Relaxed point defects in PbSnP2S6 (P21)

Each is one defect in a periodic cell, named by the atoms that it adds and removes. Nearby atoms may have rearranged, and its site needn't be the most stable one. Unless it was free, the lattice is the bulk crystal's, which may come from another functional.

One Pb vacancy (P12Pb5S36Sn6, charge -2), relaxed in r2SCAN:
59
Lattice="6.6479 7.6297 0.01 6.4457 0 9.3994 6.8502 -7.6297 -9.3793" pbc="T T T"
S 7.235 -5.396 -6.771
S 12.835 -1.528 -6.512
P 11.409 -0.078 -6.357
Pb 5.413 -4.011 -4.826
S 9.113 -3.095 -4.761
Pb 11.923 -4.033 -4.717
Pb 14.684 -0.18 -4.681
S 11.204 0.726 -4.552
P 8.771 -3.872 -2.968
P 8.78 3.786 -3.002
S 7.439 2.305 -2.906
S 7.319 -5.284 -2.839
S 12.95 -1.636 -2.626
S 6.237 -1.608 -2.544
S 10.412 -4.504 -1.96
S 10.454 3.211 -1.99
S 2.739 -0.771 -1.806
S 16.012 -0.774 -1.755
P 14.624 -2.254 -1.697
P 7.977 -2.222 -1.695
S 9.372 -0.771 -1.72
P 7.961 5.401 -1.723
Sn 4.7 -1.952 -0.305
Sn 8.634 1.988 -0.18
S 12.296 -6.887 -0.095
S 12.192 0.729 -0.116
S 5.638 0.777 -0.105
Sn 2.105 2.018 -0.051
Sn 15.256 2.008 0.005
S 7.676 -3.058 0.146
S 14.367 -3.081 0.139
Sn 17.818 -1.761 0.13
S 7.692 4.563 0.095
Sn 11.13 -1.807 0.166
P 11.995 -6.085 1.731
P 5.348 1.539 1.734
P 11.951 1.549 1.718
S 10.549 -4.663 1.837
S 3.939 3.007 1.822
S 10.542 2.998 1.81
S 9.474 -0.657 2.038
S 2.796 -0.659 2.113
S 16.205 -0.686 2.052
S 13.661 2.169 2.58
S 7.025 2.191 2.655
S 5.935 -1.522 2.906
S 12.579 -1.507 2.912
P 4.497 -0.093 2.994
P 11.181 -0.092 3.016
Pb 11.862 3.505 4.532
S 8.92 -3.02 4.583
S 8.949 4.583 4.613
Pb 7.821 -0.158 4.704
S 4.262 0.739 4.822
S 10.801 0.748 4.805
P 8.606 3.757 6.414
S 7.167 2.335 6.521
S 12.749 6.062 6.757
S 10.256 3.13 7.392

One Pb vacancy (P12Pb5S36Sn6, charge -4), loosely relaxed in r2SCAN:
59
Lattice="6.6479 7.6297 0.01 6.4457 0 9.3994 6.8502 -7.6297 -9.3793" pbc="T T T"
S 7.266 -5.382 -6.822
S 12.815 -1.495 -6.524
P 11.415 -0.029 -6.364
S 9.03 -3.139 -4.786
Pb 14.805 -0.194 -4.67
Pb 11.966 -3.977 -4.556
Pb 5.508 -3.939 -4.635
S 11.15 0.751 -4.573
S 7.488 2.284 -3.057
P 8.807 3.789 -3.071
P 8.788 -3.935 -2.986
S 13.996 2.268 -2.831
S 6.268 -1.654 -2.587
S 12.929 -1.635 -2.585
S 10.513 3.225 -2.112
S 10.483 -4.513 -2.048
S 2.734 -0.798 -1.776
S 16.004 -0.772 -1.753
P 8 -2.281 -1.707
P 14.626 -2.249 -1.667
S 9.375 -0.807 -1.737
P 7.971 5.353 -1.728
Sn 4.679 -2.035 -0.354
S 5.505 0.777 -0.158
S 12.318 -6.899 -0.098
S 12.206 0.775 -0.089
Sn 2.167 1.973 0.049
S 7.656 -3.096 0.129
Sn 11.181 -1.766 0.092
Sn 8.729 1.784 0.149
Sn 15.241 1.94 0.128
S 7.646 4.475 0.05
S 14.37 -3.062 0.164
Sn 17.897 -1.749 0.183
P 12.008 -6.043 1.714
P 5.337 1.538 1.689
S 10.571 -4.62 1.79
P 11.945 1.617 1.751
S 3.966 3.04 1.83
S 10.499 3.05 1.801
S 9.439 -0.566 1.985
S 16.218 -0.638 2.012
S 2.773 -0.64 2.088
S 7.084 2.134 2.542
S 13.653 2.241 2.587
S 5.903 -1.538 2.886
S 12.518 -1.466 2.945
P 4.492 -0.091 2.962
P 11.149 -0.032 3.018
S 8.945 -2.927 4.554
S 8.876 4.594 4.624
Pb 7.686 -0.119 4.672
Pb 11.847 3.468 4.69
S 4.236 0.744 4.79
S 10.735 0.771 4.816
P 8.559 3.743 6.427
S 7.117 2.328 6.53
S 12.763 6.05 6.755
S 10.236 3.122 7.36

One Pb vacancy (P12Pb5S36Sn6, charge -3, atomic moments summing to 0.4 μB), relaxed in r2SCAN:
59
Lattice="6.6479 7.6297 0.01 6.4457 0 9.3994 6.8502 -7.6297 -9.3793" pbc="T T T"
S 7.26 -5.376 -6.821
S 12.812 -1.489 -6.513
P 11.413 -0.023 -6.359
S 9.054 -3.112 -4.785
Pb 14.771 -0.198 -4.677
Pb 5.459 -3.974 -4.648
S 11.16 0.763 -4.561
Pb 11.932 -3.967 -4.542
P 8.779 -3.912 -2.991
S 7.465 2.267 -3.012
P 8.791 3.761 -3.043
S 7.337 -5.336 -2.857
S 6.258 -1.641 -2.576
S 12.948 -1.635 -2.613
S 10.504 3.216 -2.092
S 10.462 -4.512 -2.037
S 2.725 -0.801 -1.808
S 16.012 -0.782 -1.762
P 7.998 -2.267 -1.705
P 14.635 -2.264 -1.69
S 9.369 -0.799 -1.734
P 7.968 5.35 -1.729
Sn 4.695 -2.016 -0.365
S 5.558 0.777 -0.153
S 12.29 -6.885 -0.103
S 12.192 0.767 -0.109
S 7.651 -3.083 0.13
S 14.368 -3.077 0.143
Sn 11.163 -1.781 0.128
Sn 8.659 1.87 0.148
Sn 2.129 1.98 0.075
S 7.663 4.52 0.076
Sn 17.849 -1.744 0.174
Sn 15.25 1.952 0.153
P 12.001 -6.041 1.714
P 5.342 1.537 1.689
P 11.947 1.6 1.726
S 10.56 -4.613 1.805
S 3.959 3.027 1.82
S 10.518 3.046 1.791
S 9.466 -0.597 1.984
S 16.206 -0.628 2.03
S 2.791 -0.631 2.095
S 7.077 2.156 2.55
S 13.654 2.23 2.572
S 5.918 -1.536 2.887
S 12.544 -1.475 2.912
P 4.509 -0.089 2.971
P 11.17 -0.05 3.003
S 8.903 -2.98 4.559
S 8.898 4.594 4.605
Pb 7.764 -0.191 4.718
Pb 11.873 3.496 4.711
S 4.267 0.74 4.799
S 10.753 0.761 4.795
P 8.585 3.742 6.405
S 7.144 2.323 6.502
S 12.752 6.029 6.749
S 10.257 3.12 7.344

One Sn vacancy (P12Pb6S36Sn5, charge +2, atomic moments summing to 1.4 μB), loosely relaxed in r2SCAN:
59
Lattice="6.6479 7.6297 0.01 6.4457 0 9.3994 6.8502 -7.6297 -9.3793" pbc="T T T"
S 7.358 -5.389 -6.862
S 12.862 -1.404 -6.552
P 11.443 0.023 -6.461
Pb 5.422 -3.971 -4.842
S 9.085 -2.98 -4.751
Pb 8.203 -0.083 -4.85
S 11.133 0.784 -4.627
Pb 14.69 -0.167 -4.466
Pb 11.971 -3.853 -4.415
P 8.739 -3.849 -2.96
S 6.247 -1.39 -3
P 8.799 3.546 -2.998
S 7.318 -5.273 -2.935
S 7.334 2.145 -2.942
S 12.922 -1.591 -2.653
S 10.435 -4.367 -2.015
S 10.441 2.836 -2.041
P 7.673 -2.142 -1.825
P 14.595 -2.25 -1.689
S 15.909 -0.717 -1.687
P 8.083 5.112 -1.593
S 3.032 -1.198 -1.537
S 9.198 -0.835 -1.489
S 12.336 -6.77 -0.187
S 6.818 -3.054 -0.174
S 12.146 0.647 -0.113
S 5.627 0.697 -0.122
Sn 8.948 1.881 -0.036
S 14.236 -3.089 0.13
Sn 17.871 -1.619 0.055
Sn 2.026 1.994 0.132
S 7.591 4.19 0.139
Sn 11.281 -1.987 0.325
Sn 4.776 -1.641 0.315
P 12.057 -5.936 1.629
P 11.981 1.56 1.682
S 10.581 3.087 1.661
S 10.661 -4.477 1.768
P 5.384 1.532 1.756
S 4.004 2.995 1.835
S 2.932 -0.815 1.975
S 9.443 -0.759 2.025
S 16.218 -0.555 1.96
S 7.127 2.097 2.588
S 13.587 2.222 2.651
S 5.961 -1.6 2.811
S 12.539 -1.446 2.858
P 4.565 -0.133 3.023
P 11.074 -0.039 2.986
S 8.878 4.6 4.601
S 8.942 -3.155 4.661
Pb 7.8 -0.017 4.689
S 4.298 0.599 4.838
S 10.682 0.776 4.78
Pb 11.821 3.558 4.824
P 8.61 3.768 6.407
S 7.193 2.306 6.515
S 13.012 6.056 6.89
S 10.288 3.198 7.366

One Sn vacancy (P12Pb6S36Sn5, charge -2), loosely relaxed in r2SCAN:
59
Lattice="6.6479 7.6297 0.01 6.4457 0 9.3994 6.8502 -7.6297 -9.3793" pbc="T T T"
S 7.31 -5.46 -6.776
S 12.83 -1.49 -6.475
P 11.426 -0.044 -6.395
Pb 5.392 -4.017 -4.915
S 9.06 -3.044 -4.806
Pb 8.143 -0.214 -4.627
Pb 14.767 -0.136 -4.588
S 11.117 0.75 -4.572
Pb 11.952 -3.94 -4.487
S 7.296 -5.315 -2.981
P 8.739 -3.909 -2.987
P 8.772 3.718 -2.98
S 7.334 2.284 -2.898
S 6.269 -1.574 -2.712
S 12.936 -1.646 -2.62
S 10.447 -4.51 -2.118
S 10.428 3.102 -2.026
S 2.668 -0.825 -1.831
S 9.358 -0.813 -1.813
P 7.914 -2.254 -1.735
P 14.621 -2.276 -1.673
S 15.941 -0.749 -1.713
P 7.94 5.34 -1.713
S 12.326 -6.891 -0.1
S 5.602 0.752 -0.118
S 12.235 0.751 -0.102
Sn 8.706 2.007 0.025
S 14.343 -3.114 0.148
S 7.554 -2.996 0.073
Sn 4.95 -1.91 0.133
Sn 11.192 -1.799 0.059
Sn 17.806 -1.707 0.109
Sn 2.114 1.937 0.109
S 7.637 4.517 0.111
P 12.009 -6.033 1.712
P 5.381 1.557 1.729
P 11.968 1.57 1.717
S 10.642 -4.601 1.819
S 3.971 3.02 1.808
S 10.549 3.04 1.798
S 2.841 -0.66 2.021
S 9.492 -0.728 2.013
S 16.183 -0.624 2.058
S 7.084 2.167 2.597
S 13.594 2.217 2.691
S 5.933 -1.53 2.829
S 12.613 -1.454 2.874
P 4.511 -0.078 2.968
P 11.141 -0.063 2.975
S 8.858 -3.084 4.593
S 8.891 4.575 4.616
Pb 11.846 3.554 4.658
S 4.246 0.69 4.801
S 10.785 0.725 4.794
Pb 7.892 -0.218 4.937
P 8.585 3.736 6.414
S 7.127 2.32 6.505
S 12.688 5.946 6.751
S 10.231 3.083 7.365

One Sn vacancy (P12Pb6S36Sn5, charge -1, atomic moments summing to 0.7 μB), loosely relaxed in r2SCAN:
59
Lattice="6.6479 7.6297 0.01 6.4457 0 9.3994 6.8502 -7.6297 -9.3793" pbc="T T T"
S 7.315 -5.445 -6.786
S 12.8 -1.462 -6.473
P 11.393 -0.021 -6.41
Pb 5.388 -4.024 -4.861
S 9.046 -3.044 -4.801
Pb 8.106 -0.204 -4.653
Pb 14.773 -0.147 -4.596
S 11.071 0.778 -4.595
Pb 11.951 -3.945 -4.482
S 7.294 -5.325 -2.973
P 8.74 -3.916 -2.988
P 8.772 3.712 -2.983
S 7.337 2.273 -2.895
S 6.281 -1.571 -2.702
S 12.919 -1.646 -2.577
S 10.445 -4.515 -2.107
S 10.436 3.094 -2.037
S 2.675 -0.831 -1.828
S 9.367 -0.836 -1.779
P 7.911 -2.275 -1.715
P 14.619 -2.279 -1.655
S 15.94 -0.746 -1.706
P 7.95 5.333 -1.703
S 12.356 -6.891 -0.114
S 5.617 0.748 -0.116
S 12.267 0.693 -0.107
Sn 8.691 2.016 0.031
S 7.536 -3.034 0.081
Sn 11.151 -1.78 0.057
Sn 17.801 -1.691 0.08
Sn 2.137 1.932 0.115
S 7.65 4.52 0.126
S 14.355 -3.118 0.163
Sn 4.954 -1.899 0.162
P 12.033 -6.006 1.679
P 11.991 1.546 1.706
P 5.398 1.569 1.725
S 10.666 -4.558 1.757
S 3.997 3.045 1.788
S 10.583 3.026 1.771
S 9.487 -0.742 1.994
S 2.84 -0.647 2.015
S 16.168 -0.6 2.022
S 7.102 2.167 2.598
S 13.61 2.191 2.686
S 5.926 -1.519 2.837
S 12.589 -1.492 2.888
P 4.507 -0.063 2.968
P 11.133 -0.088 2.971
S 8.852 -3.089 4.59
S 8.896 4.585 4.62
Pb 11.861 3.56 4.665
S 4.229 0.709 4.799
S 10.775 0.73 4.773
Pb 7.886 -0.217 4.968
P 8.58 3.741 6.414
S 7.12 2.328 6.506
S 12.684 5.944 6.779
S 10.228 3.082 7.363

One P vacancy (P11Pb6S36Sn6, charge +1), loosely relaxed in r2SCAN:
59
Lattice="6.6479 7.6297 0.01 6.4457 0 9.3994 6.8502 -7.6297 -9.3793" pbc="T T T"
S 7.259 -5.427 -6.806
S 12.877 -1.469 -6.568
P 11.418 -0.065 -6.416
Pb 12.084 -3.95 -5.024
Pb 5.452 -4.04 -4.722
S 9.106 -3.104 -4.743
S 11.152 0.713 -4.582
Pb 14.761 -0.202 -4.54
Pb 8.228 -0.216 -4.412
P 8.833 3.742 -2.975
S 7.427 -5.327 -2.856
S 8.94 -3.977 -2.916
S 7.381 2.322 -2.868
S 6.361 -1.726 -2.704
S 12.934 -1.609 -2.633
S 10.481 3.104 -2.001
S 9.428 -0.897 -1.822
S 2.728 -0.799 -1.759
P 7.999 -2.289 -1.684
P 14.591 -2.26 -1.7
S 15.999 -0.793 -1.739
P 8 5.349 -1.688
S 12.237 -6.816 -0.151
S 5.644 0.723 -0.113
S 12.339 0.753 -0.054
Sn 1.923 1.926 -0.078
Sn 8.722 1.989 -0.051
Sn 17.901 -1.802 0.024
S 7.697 -3.109 0.112
S 14.316 -3.084 0.137
S 7.706 4.518 0.135
Sn 4.618 -1.833 0.219
Sn 15.098 1.791 0.324
Sn 11.424 -1.925 0.396
P 11.997 -6.042 1.704
P 5.365 1.55 1.701
P 12.005 1.59 1.762
S 3.955 3.009 1.781
S 10.587 3.02 1.837
S 10.561 -4.615 1.852
S 2.879 -0.668 2.03
S 9.552 -0.681 2.036
S 16.187 -0.705 2.041
S 7.063 2.195 2.613
S 13.739 2.223 2.635
S 5.962 -1.499 2.909
S 12.642 -1.497 2.862
P 11.203 -0.056 3.028
P 4.545 -0.049 3.011
S 8.958 -3.05 4.618
S 8.909 4.563 4.606
S 4.239 0.758 4.82
Pb 11.78 3.72 4.824
Pb 7.956 -0.187 4.872
S 10.918 0.7 4.852
P 8.572 3.745 6.422
S 7.135 2.325 6.523
S 12.754 5.992 6.774
S 10.248 3.132 7.375

One P vacancy (P11Pb6S36Sn6, charge +3), relaxed in r2SCAN:
59
Lattice="6.6479 7.6297 0.01 6.4457 0 9.3994 6.8502 -7.6297 -9.3793" pbc="T T T"
S 7.252 -5.428 -6.852
S 12.871 -1.492 -6.612
P 11.413 -0.098 -6.5
Pb 8.188 0.153 -5.08
Pb 5.21 -4.079 -5.03
Pb 12.273 -3.949 -4.901
S 9.191 -3.087 -4.805
S 11.104 0.709 -4.662
Pb 14.657 -0.275 -4.64
P 8.95 -4.138 -3.196
S 7.247 2.235 -3.002
P 8.722 3.617 -2.996
S 7.281 -5.08 -2.775
S 12.84 -1.602 -2.704
S 10.429 -4.446 -1.951
S 10.322 2.932 -1.977
S 2.635 -0.9 -1.752
S 15.877 -0.724 -1.785
P 14.489 -2.232 -1.726
P 7.917 5.254 -1.723
S 9.111 -0.412 -1.394
S 7.673 -1.766 -1.278
S 12.269 -6.828 -0.218
Sn 17.831 -1.841 -0.23
S 5.571 0.699 -0.173
S 12.258 0.693 -0.081
Sn 15.232 2.049 -0.072
Sn 8.674 1.987 0.028
S 14.194 -3.05 0.099
Sn 1.984 2.019 0.085
S 7.554 4.369 0.088
S 7.796 -2.943 0.343
Sn 4.526 -1.806 0.335
Sn 11.218 -1.826 0.282
P 12.007 -6.085 1.619
P 5.332 1.562 1.64
P 11.955 1.519 1.728
S 3.984 3.077 1.73
S 10.56 -4.643 1.773
S 10.467 2.924 1.759
S 16.145 -0.686 1.996
S 2.818 -0.591 2.01
S 9.513 -0.72 2.13
S 7.111 2.12 2.461
S 13.618 2.301 2.605
S 5.892 -1.493 2.863
S 12.623 -1.511 2.86
P 4.517 -0.009 3.001
P 11.181 -0.086 3.071
S 8.886 -3.124 4.618
S 8.786 4.618 4.555
S 4.233 0.795 4.799
Pb 11.741 3.7 4.823
Pb 7.993 -0.178 4.929
S 10.929 0.661 4.905
P 8.525 3.8 6.39
S 7.144 2.323 6.462
S 12.677 5.932 6.734
S 10.226 3.251 7.338

One P vacancy (P11Pb6S36Sn6, charge -1), loosely relaxed in r2SCAN:
59
Lattice="6.6479 7.6297 0.01 6.4457 0 9.3994 6.8502 -7.6297 -9.3793" pbc="T T T"
S 7.393 -5.622 -6.931
S 12.686 -1.578 -6.581
P 11.379 -0.032 -6.449
S 8.806 -2.921 -5.371
Pb 11.29 -3.837 -5.016
Pb 6.299 -3.936 -4.806
S 11.134 0.731 -4.633
Pb 8.294 -0.429 -4.491
Pb 14.711 -0.313 -4.508
P 8.815 3.755 -2.965
S 14.192 2.195 -2.752
S 7.371 2.336 -2.835
S 6.531 -1.941 -2.583
S 12.898 -1.653 -2.544
S 9.155 -4.252 -2.335
S 10.432 3.14 -1.941
S 9.569 -1.032 -1.788
S 15.988 -0.808 -1.793
P 14.604 -2.29 -1.689
S 2.724 -0.811 -1.748
P 7.966 5.356 -1.686
P 8.188 -2.483 -1.546
S 12.246 -6.875 -0.192
S 5.623 0.693 -0.117
S 12.237 0.859 -0.043
Sn 8.717 2.021 -0.01
Sn 4.636 -1.876 0.146
Sn 17.815 -1.806 0.065
S 7.622 4.534 0.133
S 14.422 -3.097 0.156
S 7.694 -2.97 0.342
Sn 11.455 -1.728 0.3
Sn 15.261 2.032 0.407
P 12.049 -6.081 1.664
P 5.378 1.525 1.709
S 3.92 2.949 1.709
S 10.714 -4.554 1.804
P 11.954 1.682 1.784
S 16.146 -0.466 1.893
S 10.526 3.11 1.853
S 2.863 -0.732 1.973
S 9.554 -0.641 2.061
S 7.043 2.18 2.611
S 13.666 2.301 2.686
S 12.691 -1.315 2.864
S 5.925 -1.499 2.959
P 4.488 -0.073 2.982
P 11.187 0.031 3.048
S 8.921 -3.036 4.634
S 8.896 4.556 4.595
Pb 7.956 -0.224 4.812
S 4.083 0.737 4.778
S 10.876 0.745 4.885
Pb 11.861 3.702 4.902
P 8.552 3.726 6.398
S 7.135 2.305 6.521
S 12.736 6.027 6.772
S 10.249 3.139 7.35
Sn 8.347 1.86 9.196

One P vacancy (P11Pb6S36Sn6, charge -3), loosely relaxed in r2SCAN:
59
Lattice="6.6479 7.6297 0.01 6.4457 0 9.3994 6.8502 -7.6297 -9.3793" pbc="T T T"
S 7.219 -5.544 -6.831
S 12.775 -1.604 -6.565
P 11.323 -0.182 -6.473
S 8.988 -3.134 -5.032
Pb 5.252 -4.102 -4.693
Pb 11.919 -3.926 -4.699
Pb 14.825 -0.287 -4.667
S 10.992 0.551 -4.641
Pb 8.08 -0.455 -4.497
P 8.307 -3.749 -3.205
S 13.937 2.117 -3.128
P 8.783 3.894 -2.946
S 7.407 2.413 -2.789
S 6.83 -2.395 -2.749
S 12.951 -1.652 -2.725
S 10.509 3.294 -2.093
S 9.972 -4.027 -2.047
S 15.986 -0.832 -1.813
S 2.726 -0.69 -1.848
S 9.297 -0.343 -1.769
P 14.585 -2.283 -1.723
P 7.95 5.529 -1.689
Sn 8.772 1.649 -0.373
S 12.204 -6.884 -0.188
Sn 10.235 -1.926 -0.098
Sn 18.075 -1.888 -0.047
S 5.907 0.754 -0.002
S 12.363 0.97 -0.036
Sn 1.974 1.955 0.019
S 14.25 -3.116 0.087
S 7.603 4.778 0.112
Sn 15.156 2.1 0.198
Sn 5.514 -2.221 0.408
S 7.929 -3.066 0.661
P 11.958 -6.157 1.683
P 5.42 1.627 1.748
S 3.94 3.022 1.681
S 10.569 -4.698 1.824
P 12.131 1.62 1.814
S 16.141 -0.783 1.931
S 2.885 -0.682 2.018
S 10.844 3.191 1.956
S 9.386 -0.336 2.148
S 6.951 2.372 2.805
S 12.469 -1.538 2.916
S 13.828 2.016 2.851
S 5.988 -1.394 2.978
P 4.489 0.009 2.971
P 11.189 -0.003 3.003
S 8.798 -2.977 4.585
Pb 11.909 3.625 4.642
S 8.99 4.475 4.609
S 4.161 0.801 4.799
Pb 8.07 -0.057 4.944
S 10.971 0.78 4.873
P 8.586 3.71 6.431
S 7.09 2.338 6.502
S 12.701 6.092 6.714
S 10.215 3.049 7.411

One P vacancy (P11Pb6S36Sn6, charge -5), loosely relaxed in r2SCAN:
59
Lattice="6.6479 7.6297 0.01 6.4457 0 9.3994 6.8502 -7.6297 -9.3793" pbc="T T T"
Sn 11.699 -1.879 -9.229
S 7.259 -5.455 -6.807
S 12.814 -1.556 -6.562
P 11.371 -0.128 -6.404
S 9.094 -3.071 -4.836
Pb 11.904 -3.944 -4.564
S 11.112 0.592 -4.578
Pb 5.41 -3.774 -4.52
Pb 14.824 -0.07 -4.512
Pb 8.07 -0.474 -4.343
S 7.403 -5.337 -2.953
S 6.01 -1.659 -2.929
P 8.775 3.866 -2.915
P 8.627 -3.61 -2.844
S 7.395 2.392 -2.787
S 12.955 -1.644 -2.69
S 10.435 -4.403 -2.051
S 10.479 3.199 -2.036
S 16 -0.849 -1.803
S 2.69 -0.704 -1.795
S 9.331 -0.475 -1.781
P 14.601 -2.297 -1.715
P 7.938 5.508 -1.661
Sn 5.541 -2.19 -0.509
Sn 8.691 1.513 -0.38
S 12.281 -6.893 -0.105
Sn 10.343 -2.154 -0.149
S 5.818 0.758 -0.073
S 12.386 0.969 -0.053
Sn 15.161 2.016 -0.005
S 14.275 -3.12 0.104
Sn 1.995 1.932 0.098
S 7.59 4.695 0.126
S 7.921 -3.137 0.299
P 11.978 -6.098 1.742
S 3.972 2.988 1.726
S 10.545 -4.697 1.847
P 5.422 1.547 1.755
P 12.059 1.639 1.783
S 10.712 3.132 1.891
S 16.193 -0.734 1.985
S 2.833 -0.679 2.092
S 9.366 -0.508 2.079
S 13.721 2.076 2.847
S 6.995 2.255 2.76
S 12.483 -1.506 2.886
S 5.98 -1.468 2.967
P 4.507 -0.084 2.976
P 11.136 -0.017 2.95
Pb 11.788 3.618 4.482
S 8.855 -2.999 4.628
S 8.924 4.514 4.625
Pb 7.919 -0.134 4.827
S 4.202 0.779 4.802
S 10.79 0.834 4.761
P 8.586 3.691 6.432
S 7.102 2.309 6.509
S 12.698 6.065 6.757
S 10.215 3.032 7.396

One P vacancy (P11Pb6S36Sn6, charge +2, atomic moments summing to 0.7 μB), loosely relaxed in r2SCAN:
59
Lattice="6.6479 7.6297 0.01 6.4457 0 9.3994 6.8502 -7.6297 -9.3793" pbc="T T T"
S 7.237 -5.448 -6.829
S 12.851 -1.523 -6.535
P 11.415 -0.111 -6.461
Pb 8.219 0.066 -5.065
Pb 5.241 -4.103 -4.974
Pb 12.083 -3.982 -4.817
S 9.108 -2.968 -4.723
Pb 14.649 -0.217 -4.603
S 11.126 0.718 -4.629
P 8.792 -3.859 -2.991
S 7.317 2.265 -2.956
P 8.748 3.694 -2.998
S 7.286 -5.162 -2.787
S 12.878 -1.593 -2.663
S 10.39 3.075 -2.015
S 10.397 -4.41 -1.94
S 2.645 -0.826 -1.794
S 15.925 -0.773 -1.757
P 14.518 -2.256 -1.701
P 7.928 5.327 -1.711
S 7.869 -2.114 -1.615
S 9.306 -0.714 -1.637
Sn 17.919 -1.884 -0.254
S 12.259 -6.853 -0.205
S 5.541 0.713 -0.123
S 12.197 0.738 -0.107
Sn 15.304 2.007 -0.126
Sn 8.669 2.021 0.011
S 14.178 -3.1 0.105
Sn 1.998 1.995 0.065
S 7.607 4.502 0.114
S 7.738 -3.029 0.177
Sn 11.169 -1.802 0.164
Sn 4.529 -1.828 0.332
P 11.996 -6.105 1.638
P 5.313 1.576 1.683
P 11.93 1.56 1.721
S 10.565 -4.659 1.801
S 10.49 2.995 1.82
S 3.918 3.056 1.771
S 16.156 -0.726 2.031
S 2.823 -0.623 2.034
S 9.496 -0.701 2.067
S 7.022 2.21 2.571
S 13.631 2.282 2.571
S 5.886 -1.489 2.859
S 12.605 -1.491 2.889
P 11.162 -0.07 3.028
P 4.505 -0.009 3.026
S 8.876 -3.086 4.59
S 8.863 4.636 4.589
S 4.186 0.785 4.826
Pb 11.779 3.653 4.77
Pb 7.971 -0.151 4.892
S 10.866 0.694 4.86
P 8.537 3.787 6.391
S 7.136 2.329 6.453
S 12.666 5.952 6.748
S 10.213 3.199 7.367

One P vacancy (P11Pb6S36Sn6, charge -2, atomic moments summing to 0.7 μB), loosely relaxed in r2SCAN:
59
Lattice="6.6479 7.6297 0.01 6.4457 0 9.3994 6.8502 -7.6297 -9.3793" pbc="T T T"
S 7.22 -5.487 -6.851
S 12.797 -1.533 -6.584
P 11.336 -0.122 -6.483
S 9.051 -3.168 -5.027
Pb 12.015 -3.902 -4.765
Pb 5.255 -4.126 -4.687
Pb 8.061 -0.51 -4.708
Pb 14.826 -0.264 -4.623
S 11.005 0.595 -4.646
P 8.313 -3.7 -3.2
S 13.976 2.149 -3.086
P 8.804 3.866 -2.918
S 6.853 -2.335 -2.791
S 7.44 2.372 -2.752
S 12.993 -1.629 -2.746
S 9.971 -3.968 -1.983
S 10.526 3.279 -2.045
S 16.021 -0.816 -1.814
S 2.751 -0.71 -1.83
P 14.618 -2.269 -1.735
S 9.355 -0.324 -1.736
P 7.976 5.505 -1.666
Sn 8.722 1.712 -0.316
S 12.208 -6.84 -0.206
Sn 9.782 -2.029 -0.112
Sn 18.106 -1.862 -0.056
S 12.387 0.972 -0.054
S 5.908 0.71 0.013
Sn 1.967 1.991 0.018
S 14.268 -3.096 0.074
S 7.632 4.767 0.142
Sn 15.114 1.993 0.204
Sn 5.203 -2.133 0.495
S 7.71 -3.152 0.619
P 11.96 -6.094 1.657
S 3.982 3.031 1.685
S 10.56 -4.635 1.797
P 5.447 1.623 1.758
P 12.122 1.599 1.795
S 16.149 -0.748 1.93
S 2.93 -0.669 2.01
S 10.797 3.132 1.994
S 9.388 -0.428 2.148
S 12.496 -1.593 2.846
S 13.823 1.993 2.835
S 7.009 2.359 2.778
S 5.979 -1.41 2.999
P 11.217 -0.06 2.969
P 4.519 0.029 3.009
S 8.806 -3.017 4.609
S 9.016 4.503 4.603
Pb 11.887 3.591 4.687
S 10.999 0.702 4.844
S 4.187 0.831 4.821
Pb 8.094 -0.089 4.991
P 8.622 3.724 6.422
S 7.129 2.349 6.491
S 12.726 6.075 6.738
S 10.258 3.065 7.396

One P vacancy (P11Pb6S36Sn6, charge -4, atomic moments summing to 0.6 μB), loosely relaxed in r2SCAN:
59
Lattice="6.6479 7.6297 0.01 6.4457 0 9.3994 6.8502 -7.6297 -9.3793" pbc="T T T"
S 7.227 -5.468 -6.801
S 12.817 -1.547 -6.547
P 11.357 -0.136 -6.414
S 9.015 -3.028 -4.843
Pb 5.341 -3.905 -4.664
Pb 11.912 -3.945 -4.593
Pb 14.861 -0.163 -4.573
S 11.067 0.594 -4.587
Pb 8.06 -0.362 -4.447
S 7.332 -5.342 -2.956
P 8.495 -3.645 -2.945
S 6.347 -1.968 -2.88
P 8.794 3.869 -2.91
S 7.401 2.404 -2.784
S 12.959 -1.638 -2.694
S 10.295 -4.262 -2.055
S 10.5 3.199 -2.044
S 15.998 -0.831 -1.778
S 2.761 -0.719 -1.818
S 9.307 -0.465 -1.802
P 14.597 -2.279 -1.701
P 7.978 5.517 -1.655
Sn 5.502 -2.203 -0.446
Sn 8.694 1.529 -0.394
Sn 10.289 -2.109 -0.155
S 12.242 -6.87 -0.126
S 5.819 0.769 -0.053
S 12.353 0.953 -0.052
S 14.26 -3.12 0.107
Sn 18.156 -1.871 0.114
Sn 2.007 1.959 0.067
Sn 15.088 2.025 0.093
S 7.62 4.728 0.136
S 7.866 -3.112 0.317
P 11.954 -6.104 1.729
S 3.957 2.997 1.733
P 5.417 1.566 1.768
P 12.052 1.616 1.792
S 10.527 -4.692 1.853
S 10.711 3.113 1.928
S 16.18 -0.767 1.993
S 2.843 -0.677 2.123
S 9.383 -0.492 2.133
S 13.754 2.077 2.8
S 6.981 2.29 2.782
S 12.516 -1.536 2.873
S 5.994 -1.451 2.984
P 4.519 -0.066 3.002
P 11.174 -0.048 2.981
Pb 11.808 3.636 4.489
S 8.859 -2.999 4.626
S 8.95 4.536 4.634
Pb 7.96 -0.125 4.832
S 4.212 0.788 4.831
S 10.919 0.762 4.825
P 8.584 3.714 6.445
S 7.099 2.332 6.5
S 12.74 6.095 6.764
S 10.212 3.047 7.411
